Relaxed surfaces of MoNi8 (I4/mmm)

Miller indices refer to the conventional cell with roughly a = 7.5 Å, c = 3.6 Å. A slab's termination, or an adsorbate's site, needn't be the most stable one. Unless it was free, the lattice is the bulk crystal's, which may come from another functional.

A (301) slab with O added as an adsorbate (5 Mo, 40 Ni and 1 O atoms, net moment 9.2 μB), relaxed in RPBE with the first 27 atoms held:
46
Lattice="7.6129 0 0 3.8065 6.611 0 0 0 22.8812" pbc="T T F"
Ni 7.613 1.476 6.025
Ni 5.077 5.866 6.014
Ni 10.148 5.866 6.014
Ni 2.538 1.472 6.063
Ni 5.075 1.472 6.063
Mo 3.806 3.67 6.147
Ni 6.339 3.676 6.096
Ni 8.886 3.676 6.096
Ni 7.613 5.88 6.105
Mo 7.613 0.011 8.03
Ni 2.538 0.004 8.126
Ni 5.074 0.004 8.126
Ni 1.275 2.201 8.113
Ni 3.806 2.206 8.12
Ni 6.338 2.201 8.113
Ni 5.071 4.421 8.127
Ni 7.613 4.432 8.144
Ni 10.155 4.421 8.127
Ni 1.264 0.739 10.168
Ni 3.806 0.735 10.2
Ni 6.349 0.739 10.168
Ni 2.537 2.946 10.191
Ni 5.076 2.946 10.191
Mo 7.613 2.946 10.191
Ni 3.806 5.157 10.182
Ni 6.349 5.153 10.213
Ni 8.876 5.153 10.213
Ni 7.613 1.459 12.231
Ni 6.334 3.688 12.244
Ni 8.891 3.688 12.244
Ni 5.073 5.886 12.247
Ni 10.153 5.886 12.247
Ni 2.554 1.482 12.266
Ni 5.058 1.482 12.266
Ni 3.806 3.662 12.278
Mo 7.613 5.902 12.317
Ni 2.536 0.009 14.333
Ni 5.077 0.009 14.333
Ni 7.613 0.002 14.256
Ni 1.279 2.216 14.251
Ni 6.334 2.216 14.251
Ni 5.076 4.409 14.277
Ni 7.613 4.409 14.31
Ni 10.15 4.409 14.277
Mo 3.806 2.216 14.772
O 3.806 2.267 16.469

A (301) slab with O added as an adsorbate (5 Mo, 40 Ni and 1 O atoms, net moment 8.3 μB), relaxed in RPBE with the first 27 atoms held:
46
Lattice="7.6129 0 0 3.8065 6.611 0 0 0 22.8812" pbc="T T F"
Ni 7.613 1.476 6.025
Ni 5.077 5.866 6.014
Ni 10.148 5.866 6.014
Ni 2.538 1.472 6.063
Ni 5.075 1.472 6.063
Mo 3.806 3.67 6.147
Ni 6.339 3.676 6.096
Ni 8.886 3.676 6.096
Ni 7.613 5.88 6.105
Mo 7.613 0.011 8.03
Ni 2.538 0.004 8.126
Ni 5.074 0.004 8.126
Ni 1.275 2.201 8.113
Ni 3.806 2.206 8.12
Ni 6.338 2.201 8.113
Ni 5.071 4.421 8.127
Ni 7.613 4.432 8.144
Ni 10.155 4.421 8.127
Ni 1.264 0.739 10.168
Ni 3.806 0.735 10.2
Ni 6.349 0.739 10.168
Ni 2.537 2.946 10.191
Ni 5.076 2.946 10.191
Mo 7.613 2.946 10.191
Ni 3.806 5.157 10.182
Ni 6.349 5.153 10.213
Ni 8.876 5.153 10.213
Ni 5.08 1.466 12.216
Ni 5.055 5.897 12.24
Ni 2.546 1.489 12.267
Ni 7.614 1.474 12.257
Ni 3.794 3.668 12.274
Ni 6.323 3.691 12.252
Ni 8.87 3.691 12.271
Mo 7.608 5.897 12.331
Ni 10.139 5.874 12.277
Ni 2.499 0.005 14.323
Ni 7.565 0.029 14.271
Mo 3.762 2.229 14.348
Ni 6.281 2.235 14.262
Ni 8.792 2.208 14.347
Ni 7.535 4.447 14.335
Ni 5.06 4.451 14.272
Ni 5.034 0.057 14.358
Ni 10.101 4.488 14.38
O 2.529 2.936 15.585

A (301) slab with O added as an adsorbate (5 Mo, 40 Ni and 1 O atoms, net moment 8.7 μB), relaxed in RPBE with the first 27 atoms held:
46
Lattice="7.6129 0 0 3.8065 6.611 0 0 0 22.8812" pbc="T T F"
Ni 7.613 1.476 6.025
Ni 5.077 5.866 6.014
Ni 10.148 5.866 6.014
Ni 2.538 1.472 6.063
Ni 5.075 1.472 6.063
Mo 3.806 3.67 6.147
Ni 6.339 3.676 6.096
Ni 8.886 3.676 6.096
Ni 7.613 5.88 6.105
Mo 7.613 0.011 8.03
Ni 2.538 0.004 8.126
Ni 5.074 0.004 8.126
Ni 1.275 2.201 8.113
Ni 3.806 2.206 8.12
Ni 6.338 2.201 8.113
Ni 5.071 4.421 8.127
Ni 7.613 4.432 8.144
Ni 10.155 4.421 8.127
Ni 1.264 0.739 10.168
Ni 3.806 0.735 10.2
Ni 6.349 0.739 10.168
Ni 2.537 2.946 10.191
Ni 5.076 2.946 10.191
Mo 7.613 2.946 10.191
Ni 3.806 5.157 10.182
Ni 6.349 5.153 10.213
Ni 8.876 5.153 10.213
Ni 2.541 1.485 12.247
Ni 5.072 1.485 12.247
Ni 7.613 1.461 12.208
Ni 3.806 3.668 12.267
Ni 6.328 3.7 12.273
Ni 8.898 3.7 12.273
Ni 5.074 5.876 12.27
Mo 7.613 5.898 12.337
Ni 10.152 5.876 12.27
Ni 6.373 2.199 14.238
Ni 8.853 2.199 14.238
Ni 7.613 0.059 14.253
Mo 3.806 2.159 14.335
Ni 7.613 4.427 14.339
Ni 2.536 0.026 14.364
Ni 5.077 0.026 14.364
Ni 5.101 4.469 14.398
Ni 10.124 4.469 14.398
O 3.806 3.588 15.56

A (301) slab (5 Mo and 40 Ni atoms, net moment 7.7 μB), relaxed in RPBE with the first 27 atoms held:
45
Lattice="7.6129 0 0 3.8065 6.611 0 0 0 22.8812" pbc="T T F"
Ni 7.613 1.476 6.025
Ni 5.077 5.866 6.014
Ni 10.148 5.866 6.014
Ni 2.538 1.472 6.063
Ni 5.075 1.472 6.063
Mo 3.806 3.67 6.147
Ni 6.339 3.676 6.096
Ni 8.886 3.676 6.096
Ni 7.613 5.88 6.105
Mo 7.613 0.011 8.03
Ni 2.538 0.004 8.126
Ni 5.074 0.004 8.126
Ni 1.275 2.201 8.113
Ni 3.806 2.206 8.12
Ni 6.338 2.201 8.113
Ni 5.071 4.421 8.127
Ni 7.613 4.432 8.144
Ni 10.155 4.421 8.127
Ni 1.264 0.739 10.168
Ni 3.806 0.735 10.2
Ni 6.349 0.739 10.168
Ni 2.537 2.946 10.191
Ni 5.076 2.946 10.191
Mo 7.613 2.946 10.191
Ni 3.806 5.157 10.182
Ni 6.349 5.153 10.213
Ni 8.876 5.153 10.213
Ni 7.613 1.461 12.237
Ni 2.542 1.471 12.254
Ni 5.071 1.471 12.254
Ni 3.806 3.687 12.262
Ni 6.338 3.692 12.268
Ni 8.888 3.692 12.268
Ni 5.075 5.889 12.254
Mo 7.613 5.882 12.35
Ni 10.151 5.889 12.254
Mo 3.806 2.218 14.234
Ni 7.613 0.011 14.275
Ni 6.34 2.216 14.283
Ni 8.886 2.216 14.283
Ni 5.075 4.419 14.316
Ni 10.151 4.419 14.316
Ni 2.535 0.025 14.366
Ni 5.078 0.025 14.366
Ni 7.613 4.414 14.356
